Relaxed structures from a DFT study of Zn on Ge's site at the 90° Shockley partial in Ge (Fd-3m)

They can include metastable forms and reference structures, such as a clean host or a free molecule. Learned potentials proposed many of the starting structures, and made any amorphous part.

The defect in the dipole's cell (Ge575Zn, charge -1, net moment 1 μB), relaxed in r2SCAN:
576
Lattice="19.6782 -19.7375 0.0104 21.9969 19.7375 -0.0297 0 0 16.0607" pbc="T T T"
Ge 20.498 -16.857 0.013
Ge 22.78 -16.017 0.012
Ge 15.72 -13.585 0.008
Ge 22.693 -13.558 0.008
Ge 18.04 -12.748 0.011
Ge 24.972 -12.689 0.006
Ge 11.006 -10.305 0.016
Ge 18.017 -10.278 0.008
Ge 24.951 -10.246 0.003
Ge 20.34 -9.454 0.006
Ge 20.379 -6.989 0.007
Ge 27.282 -6.981 -0.006
Ge 15.733 -6.163 0.001
Ge 22.705 -6.162 0.002
Ge 29.589 -6.171 0.016
Ge 8.613 -6.145 0.008
Ge 36.334 -3.819 -0.01
Ge 15.838 -3.692 0.002
Ge 22.819 -3.699 0.003
Ge 29.649 -3.721 0.024
Ge 3.829 -2.875 0.019
Ge 18.211 -2.882 0.001
Ge 25.153 -2.871 -0.007
Ge 18.528 -0.429 0.008
Ge 1.126 0.414 0.03
Ge 35.485 2.781 -0.018
Ge 7.671 2.919 -0.006
Ge 21.155 2.867 0
Ge 14.357 3.019 0.015
Ge 30.604 3.613 0.026
Ge 23.501 3.699 -0.001
Ge 37.792 3.681 -0.011
Ge 16.66 3.763 0.002
Ge 30.633 6.102 0.026
Ge 16.721 6.199 0.005
Ge 23.61 6.161 -0.002
Ge 32.988 6.925 -0.012
Ge 19.028 7.001 -0.002
Ge 25.951 6.974 0.001
Ge 19.049 9.448 0
Ge 25.982 9.444 -0.003
Ge 12.159 9.462 -0.015
Ge 14.459 10.258 0.021
Ge 21.352 10.279 -0.008
Ge 28.315 10.263 0.008
Ge 21.316 12.736 -0.01
Ge 28.289 12.741 -0.006
Ge 16.728 13.492 -0.011
Ge 23.62 13.564 -0.012
Ge 23.523 16.024 -0.015
Ge 18.9 16.831 -0.016
Ge 3.493 -0.412 0.081
Ge 7.95 0.451 0.07
Ge 14.433 12.691 0.052
Ge 31.946 -2.903 0.156
Ge 13.925 0.64 0.274
Ge 32.545 -0.544 0.702
Ge 11.604 0.649 1.304
Ge 34.815 -0.641 1.762
Ge 11.041 3.002 1.84
Ge 12.199 -6.085 1.942
Ge 12.236 -3.579 1.874
Ge 24.352 0.405 1.935
Ge 8.715 7.072 1.937
Ge 17.031 -16.862 2.014
Ge 19.327 -16.02 2.021
Ge 19.228 -13.562 2.015
Ge 26.123 -13.524 1.998
Ge 14.494 -12.807 2.015
Ge 21.531 -12.734 2.013
Ge 14.498 -10.307 2.009
Ge 21.502 -10.276 2.01
Ge 28.379 -10.243 1.981
Ge 16.837 -9.469 2.018
Ge 30.692 -9.486 2.001
Ge 9.837 -9.439 2.024
Ge 23.806 -9.438 2.011
Ge 30.69 -7.066 2.007
Ge 16.877 -6.988 2.02
Ge 23.84 -6.986 2.01
Ge 9.845 -6.929 2.011
Ge 19.223 -6.173 2.016
Ge 26.15 -6.164 2.002
Ge 5.033 -3.686 2.033
Ge 19.334 -3.704 2.019
Ge 26.25 -3.71 2.004
Ge 35.235 -3.03 2.017
Ge 21.685 -2.876 2.007
Ge 28.562 -2.904 2.036
Ge 7.356 -2.826 2.042
Ge 14.681 -2.818 1.986
Ge 21.977 -0.422 1.989
Ge 28.834 -0.442 1.964
Ge 17.494 0.42 2.037
Ge 39.36 0.412 1.98
Ge 4.261 2.888 2.013
Ge 17.719 2.878 2.014
Ge 24.657 2.86 1.997
Ge 34.152 3.507 1.99
Ge 27.047 3.646 1.992
Ge 20.041 3.701 2.009
Ge 6.506 3.771 1.979
Ge 13.27 3.898 1.996
Ge 34.151 6.034 1.989
Ge 27.125 6.129 1.999
Ge 20.146 6.158 2.006
Ge 13.297 6.304 2.009
Ge 29.483 6.936 2.044
Ge 15.608 7.034 2.012
Ge 22.466 6.992 2.004
Ge 29.501 9.436 2.019
Ge 15.612 9.461 2.023
Ge 22.5 9.454 2.003
Ge 17.908 10.271 2.01
Ge 24.821 10.281 2.001
Ge 17.87 12.712 2.01
Ge 24.795 12.748 1.999
Ge 20.154 13.553 2
Ge 27.116 13.583 2.001
Ge 20.054 16.003 1.992
Ge 22.332 16.846 1.991
Ge 22.013 19.308 1.998
Ge 32.977 -6.268 2.097
Ge 32.958 -3.841 2.148
Ge 15.179 -0.387 2.083
Ge 4.668 0.436 2.087
Ge 31.686 2.751 2.1
Ge 7.083 -0.354 2.195
Ge 31.133 0.328 2.45
Ge 11.742 -0.357 3.608
Ge 35.785 0.346 3.838
Ge 11.133 -2.766 3.909
Ge 38.188 -0.44 3.944
Ge 27.675 0.38 3.937
Ge 9.884 3.856 3.861
Ge 9.871 6.28 3.92
Ge 20.505 -16.852 4.028
Ge 22.785 -16.01 4.03
Ge 15.722 -13.59 4.018
Ge 22.687 -13.559 4.022
Ge 18.042 -12.755 4.021
Ge 24.975 -12.726 4.016
Ge 11.005 -10.31 4.026
Ge 18.02 -10.287 4.02
Ge 24.94 -10.282 4.014
Ge 20.342 -9.462 4.018
Ge 27.233 -9.461 3.997
Ge 13.333 -9.434 4.007
Ge 20.38 -6.999 4.018
Ge 27.239 -7.033 4.008
Ge 13.352 -6.928 3.984
Ge 29.549 -6.298 4.011
Ge 22.7 -6.166 4.016
Ge 8.683 -6.056 4.03
Ge 15.715 -6.134 4.026
Ge 29.577 -3.892 4.025
Ge 36.341 -3.785 4.046
Ge 15.792 -3.651 4.033
Ge 22.809 -3.709 4.012
Ge 8.671 -3.534 4.023
Ge 3.8 -2.884 4.029
Ge 18.188 -2.866 4.028
Ge 25.132 -2.883 4.006
Ge 3.473 -0.421 4.034
Ge 25.359 -0.425 3.985
Ge 1.145 0.423 4.009
Ge 20.876 0.412 4.03
Ge 28.164 2.814 4.037
Ge 35.479 2.816 3.974
Ge 14.293 2.908 3.98
Ge 21.164 2.867 4.014
Ge 7.619 3.018 4.014
Ge 16.605 3.708 4.016
Ge 23.511 3.697 4.003
Ge 37.8 3.678 3.986
Ge 16.698 6.161 4.018
Ge 23.62 6.165 4.006
Ge 32.995 6.917 4.007
Ge 19.009 6.977 4.012
Ge 25.964 6.982 4.001
Ge 12.159 7.074 4.014
Ge 19.039 9.427 4.011
Ge 12.153 9.493 4.02
Ge 26 9.462 4.004
Ge 14.468 10.245 4.039
Ge 21.34 10.267 4.011
Ge 28.337 10.304 4.014
Ge 21.307 12.725 4.007
Ge 28.336 12.798 4.006
Ge 16.725 13.513 4.028
Ge 23.609 13.554 4.004
Ge 23.504 16.011 3.999
Ge 18.904 16.843 4
Ge 18.504 -0.413 4.084
Ge 14.037 0.445 4.063
Ge 30.609 3.575 4.14
Ge 30.638 6.081 4.079
Ge 14.45 12.668 4.07
Ge 31.806 -2.994 4.179
Ge 8.05 0.63 4.299
Ge 31.225 -0.648 4.75
Ge 10.359 0.641 5.34
Ge 28.908 -0.64 5.766
Ge 39.358 0.407 5.946
Ge 10.92 2.983 5.869
Ge 17.011 -16.868 6.032
Ge 19.313 -16.031 6.035
Ge 19.219 -13.571 6.034
Ge 26.12 -13.509 6.038
Ge 14.548 -12.748 6.027
Ge 21.524 -12.744 6.032
Ge 14.525 -10.269 6.013
Ge 21.491 -10.287 6.03
Ge 28.385 -10.256 6
Ge 16.858 -9.451 6.025
Ge 23.795 -9.458 6.022
Ge 30.685 -9.458 6.036
Ge 9.837 -9.447 6.036
Ge 16.892 -6.981 6.022
Ge 23.819 -7.01 6.025
Ge 30.682 -7.037 6.044
Ge 9.845 -6.941 6.033
Ge 19.235 -6.17 6.024
Ge 26.124 -6.203 6.017
Ge 12.193 -6.094 6.009
Ge 26.186 -3.768 6.021
Ge 5.015 -3.705 6.027
Ge 19.347 -3.708 6.023
Ge 12.223 -3.59 5.984
Ge 28.487 -3.021 6.008
Ge 21.695 -2.876 6.022
Ge 35.175 -2.928 6.026
Ge 7.318 -2.821 6.019
Ge 34.902 -0.456 5.952
Ge 21.986 -0.423 6.032
Ge 24.317 0.423 6.01
Ge 4.266 2.9 6.027
Ge 17.704 2.871 6.028
Ge 24.633 2.876 6.02
Ge 13.231 3.743 5.997
Ge 20.036 3.691 6.019
Ge 27.005 3.687 6.018
Ge 34.312 3.656 6.024
Ge 6.516 3.794 6.042
Ge 34.225 6.134 6.013
Ge 13.266 6.189 6.005
Ge 20.143 6.152 6.019
Ge 27.107 6.157 6.019
Ge 8.73 7.049 5.956
Ge 15.574 6.986 6.026
Ge 22.465 6.981 6.014
Ge 29.461 6.968 6.05
Ge 15.596 9.425 6.041
Ge 22.499 9.444 6.015
Ge 29.494 9.456 6.027
Ge 17.899 10.239 6.02
Ge 24.819 10.267 6.012
Ge 17.874 12.68 6.017
Ge 24.79 12.734 6.008
Ge 20.151 13.552 6.013
Ge 27.106 13.568 6.01
Ge 20.062 16.01 6.009
Ge 22.342 16.85 6.008
Ge 22.043 19.318 5.985
Ge 32.982 -6.267 6.084
Ge 32.955 -3.846 6.136
Ge 14.636 -2.817 6.067
Ge 6.803 -0.383 6.127
Ge 4.499 0.433 6.066
Ge 17.324 0.426 6.096
Ge 31.985 2.798 6.135
Ge 14.897 -0.349 6.202
Ge 32.624 0.384 6.437
Ge 10.229 -0.389 7.619
Ge 10.853 -2.803 7.915
Ge 27.928 0.349 7.853
Ge 36.038 0.37 7.932
Ge 9.887 3.843 7.911
Ge 20.498 -16.856 8.046
Ge 22.78 -16.018 8.044
Ge 15.728 -13.572 8.043
Ge 22.692 -13.559 8.04
Ge 18.047 -12.742 8.044
Ge 24.971 -12.692 8.037
Ge 11.006 -10.303 8.046
Ge 18.019 -10.274 8.04
Ge 24.948 -10.249 8.033
Ge 13.343 -9.459 8.024
Ge 20.342 -9.452 8.038
Ge 27.25 -9.43 8.008
Ge 13.378 -6.97 8
Ge 20.377 -6.989 8.038
Ge 27.274 -6.989 8.025
Ge 15.733 -6.162 8.032
Ge 22.702 -6.164 8.034
Ge 29.582 -6.187 8.048
Ge 8.613 -6.144 8.038
Ge 36.328 -3.802 8.009
Ge 8.53 -3.667 8.027
Ge 15.838 -3.692 8.033
Ge 22.81 -3.702 8.035
Ge 18.212 -2.882 8.033
Ge 25.141 -2.875 8.027
Ge 18.527 -0.429 8.04
Ge 25.512 -0.428 7.957
Ge 38.344 -0.439 7.986
Ge 20.862 0.413 8.022
Ge 28.202 2.817 7.985
Ge 35.515 2.81 8.038
Ge 7.67 2.919 8.025
Ge 21.152 2.866 8.031
Ge 14.356 3.018 8.046
Ge 23.497 3.7 8.029
Ge 37.818 3.697 8.027
Ge 16.659 3.762 8.033
Ge 30.643 6.092 8.039
Ge 16.72 6.199 8.036
Ge 23.607 6.162 8.027
Ge 9.864 6.265 7.965
Ge 32.996 6.928 8.021
Ge 12.163 7.039 8.008
Ge 19.028 6.998 8.027
Ge 25.948 6.976 8.028
Ge 19.05 9.444 8.029
Ge 25.981 9.446 8.025
Ge 12.159 9.461 8.016
Ge 14.462 10.249 8.049
Ge 21.352 10.278 8.022
Ge 28.312 10.269 8.035
Ge 21.317 12.736 8.02
Ge 28.288 12.745 8.022
Ge 16.725 13.501 8.012
Ge 23.621 13.564 8.018
Ge 23.526 16.024 8.016
Ge 18.899 16.83 8.013
Ge 29.618 -3.74 8.055
Ge 3.83 -2.874 8.051
Ge 3.496 -0.411 8.113
Ge 1.131 0.415 8.063
Ge 7.95 0.451 8.101
Ge 30.617 3.589 8.065
Ge 14.438 12.68 8.08
Ge 31.933 -2.987 8.18
Ge 13.926 0.64 8.305
Ge 32.499 -0.643 8.704
Ge 11.605 0.649 9.334
Ge 34.802 -0.639 9.77
Ge 12.236 -3.579 9.905
Ge 11.041 3.002 9.871
Ge 19.228 -13.562 10.049
Ge 26.123 -13.524 10.029
Ge 14.496 -12.806 10.05
Ge 21.532 -12.734 10.045
Ge 14.499 -10.307 10.041
Ge 21.502 -10.275 10.042
Ge 28.378 -10.245 10.013
Ge 16.837 -9.469 10.05
Ge 30.691 -9.489 10.032
Ge 23.806 -9.438 10.043
Ge 30.687 -7.069 10.041
Ge 23.839 -6.986 10.041
Ge 9.845 -6.929 10.041
Ge 19.222 -6.173 10.048
Ge 26.15 -6.164 10.034
Ge 12.199 -6.085 9.973
Ge 26.248 -3.71 10.036
Ge 35.228 -3.033 10.037
Ge 21.684 -2.877 10.042
Ge 14.681 -2.818 10.018
Ge 21.976 -0.422 10.024
Ge 28.803 -0.441 9.98
Ge 24.35 0.405 9.976
Ge 39.365 0.412 10.019
Ge 4.261 2.888 10.045
Ge 17.719 2.878 10.045
Ge 24.656 2.861 10.023
Ge 34.158 3.51 10.038
Ge 27.046 3.649 10.018
Ge 20.041 3.7 10.041
Ge 6.506 3.771 10.01
Ge 13.27 3.898 10.027
Ge 34.151 6.037 10.026
Ge 27.124 6.131 10.022
Ge 20.146 6.157 10.037
Ge 13.297 6.303 10.04
Ge 15.608 7.034 10.044
Ge 22.466 6.992 10.034
Ge 8.715 7.071 9.967
Ge 29.502 9.436 10.037
Ge 22.5 9.454 10.033
Ge 17.908 10.269 10.034
Ge 24.821 10.28 10.031
Ge 17.871 12.71 10.03
Ge 24.796 12.747 10.029
Ge 20.155 13.552 10.028
Ge 27.116 13.583 10.032
Ge 20.055 16.003 10.02
Ge 22.333 16.845 10.021
Ge 22.016 19.307 10.031
Ge 17.033 -16.862 10.057
Ge 19.329 -16.02 10.056
Ge 9.838 -9.44 10.055
Ge 16.877 -6.988 10.052
Ge 32.98 -6.29 10.124
Ge 5.034 -3.686 10.064
Ge 19.333 -3.705 10.052
Ge 28.561 -2.903 10.073
Ge 7.357 -2.826 10.073
Ge 15.18 -0.387 10.115
Ge 4.67 0.436 10.119
Ge 17.495 0.421 10.07
Ge 31.688 2.764 10.142
Ge 29.482 6.937 10.058
Ge 15.611 9.461 10.056
Ge 32.963 -3.872 10.186
Ge 7.084 -0.354 10.227
Ge 31.095 0.348 10.407
Ge 11.741 -0.357 11.638
Ge 11.132 -2.766 11.94
Ge 35.74 0.312 11.901
Ge 9.885 3.856 11.892
Ge 24.977 -12.724 12.047
Ge 24.943 -10.278 12.045
Ge 20.34 -9.464 12.05
Ge 27.237 -9.455 12.028
Ge 13.331 -9.436 12.039
Ge 20.381 -7 12.049
Ge 27.247 -7.025 12.04
Ge 13.352 -6.929 12.016
Ge 29.557 -6.282 12.045
Ge 22.702 -6.165 12.048
Ge 22.815 -3.707 12.045
Ge 25.139 -2.88 12.041
Ge 25.382 -0.423 12.019
Ge 38.166 -0.446 11.967
Ge 1.146 0.422 12.041
Ge 27.704 0.386 11.986
Ge 35.452 2.789 12.032
Ge 14.293 2.908 12.011
Ge 21.167 2.868 12.044
Ge 7.619 3.018 12.044
Ge 16.606 3.709 12.048
Ge 23.515 3.697 12.033
Ge 37.779 3.663 12.023
Ge 16.698 6.163 12.05
Ge 23.622 6.165 12.036
Ge 9.871 6.28 11.951
Ge 32.989 6.914 12.043
Ge 19.009 6.978 12.042
Ge 25.966 6.981 12.031
Ge 12.159 7.074 12.044
Ge 19.038 9.429 12.04
Ge 26.001 9.46 12.033
Ge 21.341 10.267 12.041
Ge 28.339 10.298 12.041
Ge 21.307 12.724 12.037
Ge 28.337 12.794 12.034
Ge 16.728 13.503 12.046
Ge 23.609 13.553 12.034
Ge 23.504 16.01 12.029
Ge 18.905 16.842 12.026
Ge 20.507 -16.852 12.062
Ge 22.786 -16.009 12.062
Ge 15.713 -13.601 12.054
Ge 22.688 -13.558 12.053
Ge 18.035 -12.761 12.054
Ge 11.004 -10.312 12.057
Ge 18.017 -10.291 12.052
Ge 8.683 -6.057 12.06
Ge 15.714 -6.135 12.057
Ge 29.6 -3.87 12.061
Ge 36.347 -3.801 12.062
Ge 15.792 -3.652 12.065
Ge 8.671 -3.535 12.053
Ge 3.8 -2.886 12.061
Ge 18.188 -2.866 12.06
Ge 3.474 -0.422 12.066
Ge 18.506 -0.413 12.117
Ge 14.036 0.445 12.094
Ge 20.88 0.412 12.066
Ge 28.165 2.829 12.06
Ge 30.627 6.097 12.092
Ge 12.153 9.493 12.051
Ge 14.466 10.247 12.072
Ge 14.449 12.67 12.109
Ge 31.836 -2.969 12.187
Ge 30.591 3.607 12.176
Ge 8.05 0.629 12.33
Ge 31.397 -0.579 12.692
Ge 10.36 0.641 13.372
Ge 29.02 -0.609 13.783
Ge 10.92 2.983 13.9
Ge 14.518 -10.28 14.044
Ge 28.387 -10.252 14.031
Ge 26.134 -6.19 14.048
Ge 12.192 -6.095 14.04
Ge 12.223 -3.59 14.015
Ge 28.518 -2.981 14.042
Ge 7.318 -2.822 14.049
Ge 34.805 -0.543 13.984
Ge 24.337 0.42 14.046
Ge 39.343 0.398 13.972
Ge 13.231 3.743 14.028
Ge 20.038 3.693 14.049
Ge 34.204 6.097 14.045
Ge 13.266 6.189 14.036
Ge 20.144 6.155 14.049
Ge 22.468 6.981 14.045
Ge 8.731 7.051 13.986
Ge 22.499 9.444 14.045
Ge 17.898 10.241 14.05
Ge 24.821 10.265 14.043
Ge 17.872 12.681 14.046
Ge 24.789 12.733 14.039
Ge 20.15 13.551 14.043
Ge 27.107 13.563 14.04
Ge 20.058 16.008 14.039
Ge 22.339 16.85 14.037
Ge 22.034 19.317 14.012
Ge 17.003 -16.876 14.062
Ge 19.307 -16.035 14.066
Ge 19.217 -13.574 14.064
Ge 26.122 -13.508 14.069
Ge 14.527 -12.765 14.058
Ge 21.522 -12.744 14.062
Ge 21.493 -10.286 14.06
Ge 16.852 -9.457 14.056
Ge 23.798 -9.454 14.052
Ge 30.686 -9.454 14.066
Ge 9.836 -9.449 14.067
Ge 16.891 -6.985 14.052
Ge 23.827 -7.004 14.055
Ge 30.685 -7.031 14.075
Ge 9.844 -6.942 14.064
Ge 19.234 -6.171 14.055
Ge 32.98 -6.244 14.119
Ge 26.214 -3.751 14.051
Ge 5.016 -3.709 14.057
Ge 19.348 -3.708 14.054
Ge 35.214 -2.957 14.054
Ge 21.697 -2.875 14.053
Ge 14.635 -2.817 14.098
Ge 21.999 -0.423 14.064
Ge 4.5 0.433 14.097
Ge 17.323 0.426 14.126
Ge 31.855 2.723 14.148
Ge 4.267 2.901 14.058
Ge 17.706 2.871 14.058
Ge 24.638 2.874 14.051
Ge 34.215 3.603 14.055
Ge 27.007 3.686 14.052
Ge 6.517 3.795 14.072
Ge 27.109 6.157 14.051
Ge 15.574 6.988 14.058
Ge 29.462 6.966 14.082
Ge 15.594 9.428 14.074
Ge 29.493 9.453 14.058
Ge 32.96 -3.817 14.172
Ge 6.803 -0.384 14.158
Ge 14.896 -0.348 14.233
Zn 32.608 0.436 14.527
Ge 10.229 -0.39 15.65
Ge 10.853 -2.803 15.946
Ge 36.002 0.336 15.931
Ge 27.982 0.35 15.877
Ge 9.887 3.844 15.941
Ge 27.253 -9.423 16.038
Ge 13.378 -6.971 16.03
Ge 25.549 -0.426 15.989
Ge 38.324 -0.443 16.011
Ge 20.864 0.414 16.049
Ge 28.206 2.824 16.024
Ge 9.864 6.266 15.995
Ge 12.163 7.04 16.038
Ge 13.341 -9.461 16.053
Ge 8.529 -3.668 16.058
